Relaxed point defects in PtSbP (P213)

Each is one defect in a periodic cell, named by the atoms that it adds and removes. Nearby atoms may have rearranged, and its site needn't be the most stable one. Unless it was free, the lattice is the bulk crystal's, which may come from another functional.

Pt in place of one P atom (P35Pt37Sb36, charge +1), relaxed in r2SCAN:
108
Lattice="0 -6.1185 -12.237 -12.237 0 6.1185 -6.1185 12.237 0" pbc="T T T"
P -3.791 -3.796 -9.91
Sb -5.396 -0.714 -9.914
P -3.79 2.327 -9.91
Sb -5.37 5.42 -9.89
Pt -2.955 0.112 -9.286
Pt -9.075 6.224 -9.285
Pt -5.999 -3.17 -9.078
Pt -6.004 2.959 -9.071
P -6.841 -5.398 -8.451
Sb -8.433 -2.309 -8.536
P -6.842 0.733 -8.454
Sb -8.447 3.789 -8.458
Sb -2.417 -2.317 -8.417
P -6.872 6.84 -8.43
P -11.51 -2.316 -6.871
Sb -9.906 0.747 -6.857
P -11.508 3.788 -6.851
Sb -9.887 -5.373 -6.831
P -5.4 -2.332 -6.843
Sb -3.779 0.735 -6.833
P -5.39 3.792 -6.844
Sb -9.904 6.845 -6.836
Pt -12.349 -0.108 -6.233
Pt -6.222 -0.102 -6.237
Pt -12.349 6.004 -6.234
Pt -6.233 6.008 -6.226
Pt -9.251 -2.863 -6.14
Pt -3.185 -2.952 -5.98
Pt -15.4 3.164 -6.012
Pt -9.285 3.177 -6.014
Pt -3.163 3.173 -6.001
Sb -12.934 -3.768 -5.369
Sb -6.863 -3.788 -5.397
P -14.572 -0.727 -5.396
P -8.438 -0.704 -5.442
P -2.341 -0.727 -5.382
Sb -12.952 2.333 -5.399
Sb -6.841 2.34 -5.399
P -14.558 5.364 -5.402
P -8.453 5.391 -5.393
Sb -6.858 8.446 -5.367
Pt -9.943 -3.819 -3.823
Sb -11.515 -0.74 -3.791
Sb -5.389 -0.731 -3.789
P -9.889 2.332 -3.786
P -3.778 2.33 -3.779
Sb -11.491 5.382 -3.797
Sb -5.392 5.396 -3.788
P -9.904 8.449 -3.768
Pt -9.072 0.105 -3.182
Pt -2.948 0.11 -3.161
Pt -9.06 6.225 -3.167
Pt -15.097 6.103 -3.132
Pt -12.101 2.934 -2.954
Pt -6 2.945 -2.954
Pt -12.129 9.052 -2.955
Pt -12.257 -3.134 -2.852
Pt -6.005 9.071 -2.937
Sb -8.478 -2.359 -2.367
P -12.956 0.715 -2.327
P -6.849 0.712 -2.336
Sb -14.535 3.706 -2.319
Sb -8.437 3.784 -2.337
P -12.938 6.792 -2.316
P -6.838 6.841 -2.328
Sb -8.447 9.908 -2.328
P -11.565 -2.314 -0.694
Sb -9.902 0.729 -0.733
Sb -3.782 0.728 -0.72
P -11.502 3.784 -0.726
P -5.385 3.784 -0.732
Sb -16.017 6.839 -0.736
Sb -9.896 6.848 -0.727
Sb -3.78 6.845 -0.729
P -11.521 9.898 -0.736
P -5.388 9.911 -0.72
Pt -12.356 -0.103 -0.097
Pt -6.236 -0.119 -0.118
Pt -12.338 6.003 -0.104
Pt -6.227 6.011 -0.114
Pt -6.22 12.139 -0.099
Pt -9.28 3.169 0.106
Pt -3.161 3.171 0.111
Pt -15.422 9.283 0.104
Pt -9.29 9.288 0.108
P -8.463 -0.737 0.716
Sb -12.955 2.339 0.731
Sb -6.837 2.328 0.714
P -14.569 5.39 0.726
P -8.45 5.394 0.715
Sb -12.971 8.451 0.722
Sb -6.844 8.459 0.724
P -8.452 11.51 0.726
Sb -11.515 -0.721 2.343
P -9.91 2.326 2.327
Sb -11.512 5.404 2.332
P -16.025 8.448 2.344
P -9.908 8.461 2.331
Sb -11.516 11.515 2.325
Pt -9.07 0.107 2.947
Pt -15.185 6.224 2.947
Pt -9.068 6.247 2.935
Pt -12.124 2.955 3.167
Pt -12.126 9.069 3.165
P -12.959 0.729 3.799
Sb -14.564 3.786 3.784
P -12.965 6.844 3.786
Sb -14.569 9.906 3.781
